Relaxed crystal structures

ScCoNi4 (F-43m), relaxed in r2SCAN:
{"group": "F-43m", "cell": {"a": 6.651}, "sites": [["Sc", "4a", 0, 0, 0], ["Ni", "16e", 0.6244, 0.6244, 0.6244], ["Co", "4c", 0.25, 0.25, 0.25]]}

LuFeNi4 (F-43m), relaxed in r2SCAN:
{"group": "F-43m", "cell": {"a": 6.774}, "sites": [["Lu", "4a", 0, 0, 0], ["Ni", "16e", 0.6239, 0.6239, 0.6239], ["Fe", "4c", 0.25, 0.25, 0.25]]}

ScMnNi4 (Cmmm), relaxed in r2SCAN:
{"group": "Cmmm", "cell": {"a": 4.76, "b": 8.27, "c": 3.997}, "sites": [["Sc", "2a", 0, 0, 0], ["Ni", "4i", 0, 0.3259, 0], ["Mn", "2c", 0.5, 0, 0.5], ["Ni", "4f", 0.25, 0.25, 0.5]]}

ScMnNi4 (P63mc), relaxed in r2SCAN:
{"group": "P6_3mc", "cell": {"a": 4.763, "c": 7.772}, "sites": [["Sc", "2b", "1/3", "2/3", 0.0625], ["Mn", "2b", "1/3", "2/3", 0.4349], ["Ni", "2a", 0, 0, -0.0073], ["Ni", "6c", 0.8317, 0.1683, 0.2454]]}
